Relaxed crystal structures

TiCl2 (P-3m1), relaxed in rev-vdW-DF2:
{"group": "P-3m1", "cell": {"a": 3.258, "c": 6.275}, "sites": [["Ti", "1a", 0, 0, 0], ["Cl", "2d", "1/3", "2/3", 0.2545]]}

TiCl3 (P-1), relaxed in rev-vdW-DF2:
{"group": "P-1", "cell": {"a": 5.923, "b": 5.968, "c": 6.796, "alpha": 64, "beta": 89.86, "gamma": 60.32}, "sites": [["Ti", "2i", 0.1775, 0.1455, 0.4998], ["Cl", "2i", 0.086, 0.6482, 0.276], ["Cl", "2i", 0.2398, 0.6799, 0.7472], ["Cl", "2i", 0.4175, 0.0042, 0.2535]]}

TiCl3 (P63/mcm), relaxed in rev-vdW-DF2:
{"group": "P6_3/mcm", "cell": {"a": 6.221, "c": 5.641}, "sites": [["Ti", "2b", 0, 0, 0], ["Cl", "6g", 0.3129, 0, 0.25]]}

KTiCl3 (P63/mmc), relaxed in rev-vdW-DF2:
{"group": "P6_3/mmc", "cell": {"a": 7.1, "c": 5.452}, "sites": [["K", "2d", "1/3", "2/3", 0.75], ["Ti", "2a", 0, 0, 0], ["Cl", "6h", 0.1702, 0.3404, 0.25]]}

NaTi2Cl6 (P-31m), relaxed in rev-vdW-DF2:
{"group": "P-31m", "cell": {"a": 6.098, "c": 6.383}, "sites": [["Na", "1a", 0, 0, 0], ["Ti", "2d", "1/3", "2/3", 0.5], ["Cl", "6k", 0.3452, 0, 0.2748]]}

KTi2Cl6 (P-31m), relaxed in rev-vdW-DF2:
{"group": "P-31m", "cell": {"a": 6.08, "c": 7.387}, "sites": [["K", "1a", 0, 0, 0], ["Ti", "2d", "1/3", "2/3", 0.5], ["Cl", "6k", 0.3434, 0, 0.3053]]}

LiTi2Cl6 (P-31m), relaxed in rev-vdW-DF2:
{"group": "P-31m", "cell": {"a": 6.04, "c": 5.902}, "sites": [["Li", "1b", 0, 0, 0.5], ["Ti", "2d", "1/3", "2/3", 0.5], ["Cl", "6k", 0.3335, 0, 0.2584]]}

NaTi2Cl6 (P-31m), relaxed in rev-vdW-DF2:
{"group": "P-31m", "cell": {"a": 6.258, "c": 5.945}, "sites": [["Na", "1b", 0, 0, 0.5], ["Ti", "2d", "1/3", "2/3", 0.5], ["Cl", "6k", 0.354, 0, 0.2577]]}

TiCl3 (R-3c), relaxed in rev-vdW-DF2:
{"group": "R-3c", "cell": {"a": 6.046, "c": 16.483}, "sites": [["Ti", "6b", 0, 0, 0], ["Cl", "18e", 0.6558, 0, 0.25]]}

TiCl3 (Pm-3m), relaxed in rev-vdW-DF2:
{"group": "Pm-3m", "cell": {"a": 4.786}, "sites": [["Ti", "1a", 0, 0, 0], ["Cl", "3d", 0.5, 0, 0]]}
